Relaxed structures from a DFT study of Ta on Al's site at the 1/2⟨110⟩ edge dislocation in Al (Fm-3m)

They can include metastable forms and reference structures, such as a clean host or a free molecule. Learned potentials proposed many of the starting structures, and made any amorphous part.

The defect in the dipole's cell (Al743Ta), relaxed in PBEsol with the first 504 atoms held:
744
Lattice="44.2214 0 0 0.0733 27.8419 2.4589 0 0 9.8355" pbc="T T T"
Al 5.705 1.381 0.748
Al 17.616 1.38 0.744
Al 8.663 1.494 0.717
Al 11.652 1.538 0.703
Al 14.649 1.497 0.713
Al 26.454 0.918 0.82
Al 23.516 1.069 0.798
Al 44.054 1.094 0.795
Al 2.763 1.239 0.775
Al 20.571 1.227 0.774
Al 29.549 7.71 0.784
Al 32.38 7.662 0.786
Al 35.214 7.672 0.785
Al 38.047 7.735 0.78
Al 26.724 7.805 0.781
Al 40.875 7.838 0.775
Al 23.913 7.932 0.781
Al 43.688 7.966 0.775
Al 2.254 8.104 0.787
Al 21.132 8.079 0.795
Al 18.395 8.247 0.841
Al 4.997 8.258 0.827
Al 7.69 8.405 0.917
Al 15.707 8.394 0.939
Al 10.361 8.413 1.019
Al 13.035 8.398 1.031
Al 7.086 3.719 1.524
Al 16.238 3.718 1.517
Al 10.112 3.793 1.476
Al 13.195 3.79 1.47
Al 33.798 3.027 1.644
Al 27.994 3.139 1.628
Al 30.898 3.052 1.641
Al 36.697 3.073 1.636
Al 39.597 3.172 1.621
Al 25.085 3.265 1.61
Al 42.499 3.298 1.605
Al 1.188 3.435 1.587
Al 22.164 3.411 1.589
Al 4.118 3.578 1.564
Al 19.221 3.568 1.561
Al 28.193 10.083 1.593
Al 25.406 10.202 1.598
Al 42.198 10.234 1.595
Al 0.751 10.38 1.605
Al 22.637 10.352 1.61
Al 3.505 10.539 1.625
Al 19.889 10.521 1.634
Al 22.864 17.443 1.628
Al 3.306 17.599 1.646
Al 20.097 17.596 1.641
Al 6.101 17.719 1.649
Al 17.312 17.719 1.646
Al 8.904 17.8 1.65
Al 11.71 17.828 1.65
Al 14.514 17.8 1.649
Al 6.241 10.697 1.658
Al 17.155 10.689 1.668
Al 8.977 10.79 1.696
Al 11.7 10.8 1.716
Al 14.421 10.78 1.704
Al 11.655 6.036 2.095
Al 8.524 6.027 2.199
Al 14.783 6.018 2.173
Al 5.454 5.922 2.335
Al 17.883 5.912 2.322
Al 32.364 5.342 2.441
Al 29.497 5.393 2.436
Al 35.23 5.352 2.439
Al 38.097 5.42 2.431
Al 26.625 5.492 2.425
Al 40.967 5.527 2.42
Al 23.745 5.62 2.411
Al 43.842 5.652 2.407
Al 2.512 5.784 2.388
Al 20.845 5.761 2.386
Al 24.095 12.63 2.425
Al 2.047 12.819 2.445
Al 21.346 12.799 2.448
Al 1.468 26.739 2.443
Al 22.008 26.727 2.445
Al 4.394 26.88 2.424
Al 19.069 26.879 2.423
Al 7.321 27.003 2.404
Al 16.133 27.007 2.401
Al 4.802 12.976 2.467
Al 18.598 12.964 2.473
Al 7.563 13.094 2.491
Al 10.326 13.146 2.512
Al 13.083 13.143 2.515
Al 15.841 13.085 2.497
Al 21.592 19.866 2.459
Al 4.633 19.992 2.464
Al 18.784 19.995 2.46
Al 7.463 20.091 2.46
Al 10.297 20.148 2.455
Al 13.13 20.15 2.454
Al 15.961 20.096 2.456
Al 24.955 26.569 2.469
Al 22.045 1.147 3.245
Al 1.297 1.166 3.244
Al 4.233 1.311 3.221
Al 19.095 1.305 3.219
Al 7.181 1.444 3.191
Al 16.135 1.446 3.186
Al 10.153 1.526 3.166
Al 13.155 1.528 3.164
Al 30.964 7.679 3.245
Al 33.797 7.66 3.245
Al 36.631 7.697 3.241
Al 28.135 7.753 3.241
Al 39.463 7.782 3.236
Al 25.316 7.866 3.239
Al 42.284 7.9 3.233
Al 0.865 8.034 3.237
Al 22.517 8.003 3.244
Al 27.922 0.852 3.29
Al 24.986 0.992 3.268
Al 42.591 1.023 3.263
Al 3.632 8.179 3.261
Al 19.757 8.16 3.271
Al 6.349 8.34 3.325
Al 17.047 8.333 3.343
Al 22.78 15.08 3.26
Al 20.027 15.244 3.281
Al 3.373 15.255 3.282
Al 6.145 15.385 3.292
Al 17.263 15.379 3.293
Al 8.927 15.467 3.3
Al 11.709 15.494 3.305
Al 14.488 15.464 3.302
Al 23.22 22.108 3.301
Al 3.112 22.243 3.283
Al 20.329 22.245 3.282
Al 5.983 22.359 3.272
Al 8.851 22.444 3.263
Al 14.583 22.448 3.261
Al 17.453 22.364 3.269
Al 11.717 22.477 3.258
Al 9.027 8.428 3.433
Al 11.697 8.394 3.499
Al 14.37 8.41 3.452
Al 11.652 3.796 3.923
Al 2.65 3.506 4.036
Al 20.697 3.488 4.035
Al 17.735 3.647 4
Al 5.596 3.651 4.005
Al 8.59 3.769 3.958
Al 14.726 3.768 3.95
Al 32.348 3.03 4.102
Al 35.247 3.042 4.1
Al 29.447 3.089 4.094
Al 38.147 3.118 4.088
Al 26.541 3.199 4.078
Al 41.047 3.233 4.072
Al 23.627 3.337 4.059
Al 43.952 3.366 4.055
Al 26.798 10.138 4.054
Al 24.019 10.274 4.062
Al 43.587 10.305 4.057
Al 21.261 10.434 4.079
Al 2.13 10.458 4.072
Al 4.874 10.62 4.099
Al 18.521 10.609 4.109
Al 15.787 10.747 4.146
Al 7.609 10.757 4.136
Al 21.483 17.522 4.095
Al 4.702 17.663 4.107
Al 18.706 17.662 4.103
Al 7.502 17.765 4.108
Al 10.307 17.821 4.109
Al 13.113 17.821 4.108
Al 15.914 17.766 4.107
Al 24.828 24.307 4.126
Al 1.567 24.467 4.101
Al 21.895 24.46 4.102
Al 4.472 24.598 4.084
Al 18.979 24.6 4.082
Al 7.372 24.71 4.068
Al 16.072 24.715 4.065
Al 10.271 24.779 4.057
Al 13.17 24.782 4.056
Al 10.341 10.801 4.169
Al 13.059 10.794 4.173
Al 10.096 6.039 4.586
Al 13.213 6.032 4.57
Al 6.968 5.985 4.738
Al 16.353 5.978 4.715
Al 19.376 5.836 4.822
Al 3.973 5.853 4.828
Al 11.724 27.094 4.846
Al 33.797 5.339 4.899
Al 28.062 5.438 4.89
Al 30.931 5.361 4.898
Al 36.663 5.38 4.894
Al 39.532 5.47 4.885
Al 25.187 5.554 4.878
Al 42.403 5.588 4.873
Al 1.063 5.718 4.858
Al 22.299 5.689 4.859
Al 25.473 12.552 4.875
Al 0.669 12.738 4.894
Al 22.72 12.714 4.894
Al 3.424 12.899 4.914
Al 19.973 12.884 4.919
Al 6.181 13.042 4.938
Al 17.221 13.032 4.944
Al 22.986 19.793 4.912
Al 3.223 19.931 4.925
Al 20.191 19.933 4.919
Al 6.047 20.046 4.921
Al 17.374 20.05 4.917
Al 8.88 20.126 4.916
Al 14.546 20.129 4.914
Al 11.713 20.156 4.913
Al 23.481 26.648 4.915
Al 44.226 26.667 4.911
Al 2.931 26.811 4.892
Al 20.538 26.804 4.893
Al 5.857 26.946 4.872
Al 17.601 26.947 4.871
Al 8.787 27.05 4.854
Al 14.664 27.054 4.852
Al 8.945 13.128 4.961
Al 14.462 13.121 4.967
Al 11.705 13.151 4.976
Al 8.663 1.494 5.635
Al 11.652 1.538 5.621
Al 14.649 1.497 5.631
Al 26.454 0.919 5.738
Al 23.516 1.069 5.716
Al 44.054 1.094 5.713
Al 2.763 1.239 5.692
Al 20.571 1.227 5.692
Al 5.705 1.381 5.666
Al 17.616 1.38 5.662
Al 29.549 7.71 5.702
Al 32.38 7.662 5.704
Al 35.214 7.672 5.702
Al 38.047 7.735 5.698
Al 26.724 7.805 5.698
Al 40.875 7.838 5.693
Al 23.913 7.932 5.698
Al 43.688 7.966 5.693
Al 2.254 8.104 5.704
Al 21.132 8.079 5.712
Al 4.997 8.258 5.745
Al 24.154 14.994 5.707
Al 1.99 15.178 5.734
Al 21.405 15.164 5.73
Al 4.758 15.325 5.746
Al 18.647 15.317 5.747
Al 21.772 22.178 5.749
Al 4.548 22.304 5.736
Al 18.89 22.308 5.734
Al 7.418 22.407 5.726
Al 16.018 22.412 5.723
Al 10.284 22.468 5.719
Al 13.15 22.47 5.718
Al 18.395 8.247 5.759
Al 7.69 8.405 5.835
Al 7.536 15.433 5.756
Al 15.876 15.428 5.757
Al 10.318 15.488 5.762
Al 13.099 15.486 5.763
Al 10.361 8.413 5.937
Al 13.035 8.397 5.948
Al 15.707 8.394 5.856
Al 7.086 3.719 6.442
Al 16.238 3.718 6.435
Al 10.112 3.792 6.393
Al 13.195 3.789 6.388
Al 27.994 3.139 6.546
Al 39.597 3.172 6.539
Al 25.085 3.265 6.528
Al 42.499 3.298 6.522
Al 1.188 3.435 6.505
Al 22.164 3.411 6.507
Al 4.118 3.578 6.481
Al 19.221 3.568 6.479
Al 28.193 10.083 6.511
Al 25.406 10.202 6.516
Al 42.198 10.234 6.512
Al 0.751 10.38 6.522
Al 22.637 10.352 6.528
Al 3.505 10.539 6.543
Al 22.864 17.443 6.545
Al 20.435 24.532 6.55
Al 5.922 24.658 6.534
Al 17.525 24.662 6.532
Al 8.822 24.752 6.52
Al 11.72 24.79 6.514
Al 14.621 24.756 6.518
Al 33.798 3.027 6.561
Al 30.898 3.052 6.558
Al 36.697 3.073 6.554
Al 19.889 10.521 6.552
Al 6.241 10.697 6.576
Al 17.155 10.689 6.586
Al 8.977 10.79 6.614
Al 11.7 10.8 6.634
Al 14.421 10.78 6.622
Al 3.306 17.599 6.564
Al 20.097 17.596 6.559
Al 6.101 17.719 6.567
Al 17.312 17.719 6.564
Al 8.904 17.8 6.567
Al 11.71 17.828 6.567
Al 14.514 17.8 6.566
Al 23.359 24.385 6.572
Al 3.02 24.534 6.551
Al 11.655 6.036 7.013
Al 8.525 6.027 7.116
Al 14.782 6.018 7.09
Al 17.883 5.912 7.24
Al 38.097 5.42 7.349
Al 26.625 5.492 7.343
Al 40.967 5.527 7.338
Al 23.745 5.62 7.328
Al 43.842 5.652 7.325
Al 2.512 5.784 7.306
Al 20.845 5.761 7.304
Al 5.454 5.922 7.253
Al 24.095 12.63 7.343
Al 4.394 26.88 7.342
Al 19.069 26.879 7.341
Al 7.321 27.003 7.321
Al 16.133 27.007 7.319
Al 10.255 27.081 7.307
Al 13.195 27.084 7.307
Al 32.364 5.342 7.358
Al 29.497 5.393 7.354
Al 35.23 5.352 7.356
Al 2.047 12.819 7.362
Al 21.346 12.799 7.365
Al 4.802 12.976 7.385
Al 18.598 12.964 7.391
Al 7.563 13.094 7.408
Al 10.326 13.146 7.43
Al 13.083 13.143 7.433
Al 15.841 13.085 7.415
Al 21.592 19.866 7.376
Al 4.633 19.992 7.382
Al 18.784 19.995 7.377
Al 7.463 20.091 7.377
Al 10.297 20.148 7.373
Al 13.13 20.15 7.372
Al 15.961 20.096 7.374
Al 24.955 26.569 7.387
Al 1.468 26.739 7.361
Al 22.008 26.727 7.363
Al 4.233 1.311 8.139
Al 19.095 1.305 8.136
Al 7.181 1.444 8.108
Al 16.135 1.446 8.104
Al 10.153 1.526 8.083
Al 13.154 1.528 8.081
Al 27.922 0.852 8.207
Al 24.986 0.992 8.185
Al 42.591 1.023 8.18
Al 22.045 1.147 8.163
Al 1.297 1.166 8.161
Al 30.964 7.68 8.162
Al 33.797 7.66 8.162
Al 36.631 7.697 8.159
Al 28.135 7.753 8.158
Al 39.463 7.782 8.153
Al 25.316 7.866 8.156
Al 42.284 7.9 8.15
Al 0.865 8.034 8.155
Al 22.518 8.003 8.161
Al 3.632 8.179 8.178
Al 19.757 8.159 8.188
Al 6.349 8.34 8.242
Al 22.78 15.08 8.178
Al 20.027 15.244 8.198
Al 3.373 15.255 8.199
Al 6.145 15.385 8.21
Al 17.263 15.379 8.211
Al 8.927 15.467 8.218
Al 11.709 15.494 8.223
Al 14.488 15.464 8.22
Al 23.22 22.108 8.219
Al 3.112 22.243 8.201
Al 20.329 22.245 8.2
Al 5.983 22.359 8.19
Al 8.851 22.444 8.18
Al 14.583 22.448 8.178
Al 17.453 22.364 8.187
Al 11.717 22.477 8.176
Al 17.047 8.334 8.26
Al 9.026 8.428 8.35
Al 11.697 8.394 8.416
Al 14.37 8.41 8.369
Al 11.652 3.796 8.841
Al 17.735 3.647 8.917
Al 5.597 3.651 8.922
Al 8.59 3.769 8.875
Al 14.726 3.768 8.867
Al 32.348 3.03 9.02
Al 35.247 3.042 9.017
Al 29.447 3.089 9.011
Al 38.147 3.118 9.005
Al 26.541 3.199 8.996
Al 41.047 3.233 8.989
Al 23.627 3.337 8.976
Al 43.952 3.366 8.972
Al 2.649 3.506 8.953
Al 20.697 3.488 8.953
Al 26.798 10.138 8.971
Al 24.019 10.274 8.979
Al 43.587 10.305 8.975
Al 21.261 10.434 8.996
Al 2.13 10.458 8.99
Al 4.874 10.62 9.017
Al 18.522 10.609 9.026
Al 21.483 17.522 9.012
Al 4.702 17.663 9.024
Al 18.706 17.662 9.021
Al 7.502 17.765 9.025
Al 10.307 17.821 9.026
Al 13.113 17.821 9.025
Al 15.914 17.766 9.024
Al 24.828 24.307 9.044
Al 1.567 24.467 9.018
Al 21.895 24.46 9.019
Al 4.472 24.598 9.001
Al 18.979 24.6 8.999
Al 7.372 24.71 8.985
Al 16.072 24.715 8.983
Al 10.271 24.779 8.975
Al 13.17 24.782 8.974
Al 15.787 10.747 9.063
Al 7.609 10.757 9.053
Al 10.341 10.801 9.086
Al 13.059 10.794 9.09
Al 10.095 6.039 9.503
Al 13.213 6.032 9.488
Al 16.352 5.978 9.631
Al 19.376 5.836 9.739
Al 3.973 5.853 9.745
Al 6.968 5.985 9.654
Al 33.797 5.339 9.816
Al 28.062 5.438 9.807
Al 30.931 5.361 9.815
Al 36.663 5.38 9.811
Al 39.532 5.47 9.802
Al 25.187 5.554 9.795
Al 42.403 5.588 9.79
Al 1.063 5.718 9.775
Al 22.299 5.689 9.777
Al 25.473 12.552 9.792
Al 0.669 12.738 9.811
Al 22.72 12.714 9.812
Al 3.424 12.899 9.832
Al 19.973 12.884 9.837
Al 22.986 19.793 9.829
Al 3.223 19.932 9.842
Al 20.191 19.933 9.836
Al 6.047 20.046 9.838
Al 17.374 20.05 9.834
Al 8.88 20.126 9.833
Al 14.546 20.129 9.831
Al 11.713 20.156 9.83
Al 23.481 26.648 9.833
Al 44.226 26.667 9.828
Al 2.931 26.811 9.81
Al 20.538 26.804 9.81
Al 5.857 26.946 9.79
Al 17.601 26.948 9.788
Al 8.787 27.05 9.771
Al 11.724 27.094 9.764
Al 14.664 27.054 9.77
Al 6.181 13.042 9.855
Al 17.221 13.032 9.861
Al 8.945 13.128 9.878
Al 14.462 13.122 9.884
Al 11.705 13.151 9.893
Al 24.154 14.994 10.624
Al 21.405 15.164 10.648
Al 7.418 22.407 10.643
Al 16.018 22.412 10.64
Al 10.284 22.468 10.636
Al 13.15 22.47 10.635
Al 1.99 15.178 10.651
Al 4.758 15.325 10.664
Al 18.647 15.317 10.664
Al 7.536 15.433 10.673
Al 15.876 15.428 10.674
Al 10.318 15.488 10.68
Al 13.099 15.486 10.681
Al 21.772 22.178 10.667
Al 4.548 22.304 10.654
Al 18.89 22.308 10.651
Al 17.525 24.662 11.449
Al 8.822 24.751 11.437
Al 11.72 24.79 11.431
Al 14.621 24.756 11.435
Al 23.359 24.385 11.489
Al 3.02 24.534 11.468
Al 20.435 24.532 11.468
Al 5.922 24.658 11.452
Al 10.255 27.081 12.225
Al 13.195 27.084 12.224
Al 29.387 0.798 0.842
Al 38.198 0.824 0.837
Al 41.124 0.947 0.815
Al 32.325 0.735 0.857
Al 35.267 0.732 0.852
Al 31.092 17.029 1.531
Al 36.528 17.103 1.51
Al 30.996 10.014 1.588
Al 33.8 9.991 1.588
Al 36.598 10.026 1.589
Al 39.401 10.113 1.589
Al 28.352 17.113 1.569
Al 39.267 17.114 1.577
Al 25.611 17.271 1.603
Al 42.002 17.292 1.614
Al 0.536 17.453 1.635
Al 32.457 19.424 2.216
Ta 35.166 19.5 2.191
Al 29.792 19.409 2.3
Al 37.857 19.403 2.326
Al 32.414 12.336 2.388
Al 29.631 12.376 2.395
Al 35.186 12.372 2.384
Al 37.96 12.402 2.397
Al 26.857 12.482 2.407
Al 40.744 12.502 2.408
Al 43.512 12.655 2.424
Al 27.101 19.544 2.396
Al 40.525 19.566 2.412
Al 24.371 19.715 2.444
Al 43.265 19.73 2.455
Al 1.823 19.869 2.464
Al 30.869 26.316 2.533
Al 36.865 26.319 2.53
Al 27.906 26.419 2.501
Al 39.806 26.436 2.49
Al 42.754 26.591 2.462
Al 33.852 26.282 2.551
Al 31.04 14.684 3.185
Al 33.805 14.722 3.168
Al 36.554 14.75 3.184
Al 28.281 14.765 3.208
Al 39.329 14.776 3.216
Al 25.528 14.911 3.234
Al 42.084 14.925 3.24
Al 33.8 0.726 3.314
Al 30.854 0.757 3.313
Al 36.732 0.774 3.306
Al 39.662 0.881 3.287
Al 0.614 15.096 3.264
Al 26.144 21.958 3.347
Al 41.542 21.974 3.331
Al 0.235 22.117 3.299
Al 38.607 21.841 3.427
Al 29.17 21.826 3.457
Al 32.229 21.799 3.624
Al 35.361 21.81 3.653
Al 35.162 17.125 3.913
Al 29.593 10.04 4.048
Al 32.395 9.992 4.046
Al 35.199 10.001 4.044
Al 38.003 10.059 4.047
Al 40.802 10.166 4.049
Al 29.704 17.047 4.011
Al 32.423 17.013 3.974
Al 37.923 17.054 4.014
Al 26.976 17.186 4.046
Al 40.649 17.194 4.06
Al 24.238 17.359 4.076
Al 43.381 17.375 4.084
Al 1.921 17.529 4.101
Al 42.865 24.324 4.123
Al 36.936 24.035 4.203
Al 30.776 24.063 4.227
Al 27.79 24.152 4.166
Al 39.916 24.182 4.157
Al 33.833 24.025 4.263
Al 33.794 19.476 4.618
Al 31.127 19.392 4.708
Al 36.495 19.44 4.677
Al 33.799 12.325 4.838
Al 36.575 12.357 4.842
Al 28.452 19.464 4.806
Al 39.17 19.467 4.83
Al 31.019 12.345 4.851
Al 28.24 12.422 4.862
Al 39.356 12.441 4.861
Al 42.131 12.575 4.875
Al 25.742 19.632 4.887
Al 41.882 19.652 4.892
Al 0.427 19.801 4.923
Al 26.427 26.492 4.945
Al 41.29 26.521 4.938
Al 32.353 26.299 5.009
Al 35.369 26.287 4.99
Al 29.38 26.364 4.984
Al 38.34 26.381 4.976
Al 32.42 14.666 5.632
Al 35.178 14.672 5.623
Al 41.128 0.948 5.733
Al 29.657 14.714 5.658
Al 37.944 14.725 5.658
Al 26.9 14.832 5.682
Al 40.71 14.846 5.69
Al 43.46 15.014 5.713
Al 32.326 0.731 5.773
Al 35.266 0.742 5.769
Al 29.386 0.797 5.763
Al 38.199 0.822 5.755
Al 40.055 21.904 5.843
Al 24.673 22.035 5.777
Al 42.997 22.046 5.768
Al 1.673 22.182 5.752
Al 27.647 21.885 5.85
Al 30.71 21.792 6.017
Al 37.006 21.805 5.967
Al 33.825 21.798 6.084
Al 33.806 17.026 6.366
Al 36.526 17.042 6.384
Al 30.995 10.009 6.507
Al 33.798 9.992 6.505
Al 36.6 10.027 6.505
Al 39.403 10.107 6.507
Al 31.079 17.023 6.451
Al 28.349 17.112 6.489
Al 39.271 17.119 6.496
Al 25.612 17.273 6.522
Al 42.001 17.294 6.532
Al 0.534 17.455 6.552
Al 38.424 24.104 6.648
Al 26.307 24.226 6.603
Al 41.388 24.248 6.597
Al 0.106 24.397 6.568
Al 32.317 24.031 6.711
Al 35.404 24.041 6.694
Al 29.289 24.087 6.665
Al 32.468 19.41 7.122
Al 35.145 19.404 7.123
Al 29.798 19.412 7.216
Al 37.824 19.409 7.226
Al 32.409 12.325 7.307
Al 35.186 12.338 7.301
Al 29.63 12.376 7.316
Al 37.966 12.389 7.315
Al 26.856 12.482 7.328
Al 40.745 12.502 7.325
Al 43.513 12.654 7.343
Al 27.108 19.547 7.316
Al 40.51 19.572 7.329
Al 24.372 19.716 7.362
Al 43.256 19.728 7.371
Al 1.82 19.868 7.383
Al 36.857 26.329 7.449
Al 27.907 26.418 7.425
Al 39.814 26.442 7.419
Al 42.757 26.591 7.383
Al 30.869 26.313 7.464
Al 33.866 26.284 7.459
Al 31.043 14.686 8.101
Al 33.799 14.66 8.082
Al 36.56 14.685 8.095
Al 28.282 14.77 8.128
Al 39.323 14.779 8.132
Al 33.797 0.721 8.234
Al 30.856 0.755 8.226
Al 36.731 0.771 8.224
Al 39.664 0.881 8.203
Al 25.528 14.912 8.152
Al 42.081 14.93 8.159
Al 0.613 15.098 8.182
Al 0.227 22.117 8.217
Al 26.147 21.959 8.26
Al 41.535 21.974 8.251
Al 29.195 21.816 8.399
Al 35.436 21.806 8.43
Al 38.474 21.815 8.392
Al 32.342 21.761 8.532
Al 35.166 16.996 8.816
Al 32.459 17.018 8.883
Al 29.725 17.057 8.929
Al 37.887 17.055 8.914
Al 29.593 10.041 8.967
Al 32.397 9.997 8.965
Al 35.199 10.001 8.964
Al 38.001 10.065 8.966
Al 40.802 10.166 8.968
Al 26.986 17.188 8.966
Al 40.628 17.201 8.974
Al 24.241 17.358 8.992
Al 43.372 17.377 9.005
Al 1.919 17.529 9.017
Al 42.864 24.325 9.039
Al 36.9 24.048 9.149
Al 27.794 24.145 9.088
Al 39.899 24.152 9.082
Al 30.815 24.025 9.151
Al 33.882 24.018 9.166
Al 31.13 19.397 9.613
Al 33.819 19.401 9.576
Al 36.489 19.374 9.612
Al 28.457 19.463 9.735
Al 39.174 19.468 9.736
Al 33.801 12.333 9.763
Al 28.243 12.424 9.779
Al 31.021 12.352 9.771
Al 36.571 12.366 9.768
Al 39.354 12.446 9.78
Al 42.129 12.576 9.792
Al 25.743 19.631 9.799
Al 41.879 19.652 9.818
Al 0.425 19.8 9.836
Al 32.373 26.282 9.919
Al 35.362 26.295 9.913
Al 29.391 26.35 9.901
Al 38.333 26.374 9.889
Al 26.429 26.491 9.862
Al 41.282 26.511 9.855
Al 29.666 14.722 10.571
Al 32.425 14.676 10.554
Al 35.178 14.729 10.556
Al 37.938 14.732 10.58
Al 26.904 14.835 10.597
Al 40.701 14.848 10.601
Al 43.457 15.014 10.629
Al 40.044 21.885 10.749
Al 24.674 22.033 10.694
Al 42.998 22.049 10.689
Al 1.674 22.181 10.665
Al 27.634 21.885 10.766
Al 30.771 21.775 10.937
Al 36.831 21.744 10.971
Al 33.865 21.78 10.989
Al 33.814 17.099 11.328
Al 26.301 24.229 11.521
Al 41.39 24.245 11.512
Al 0.107 24.397 11.486
Al 32.336 24.016 11.627
Al 29.29 24.078 11.57
Al 35.379 24.062 11.626
Al 38.401 24.065 11.553
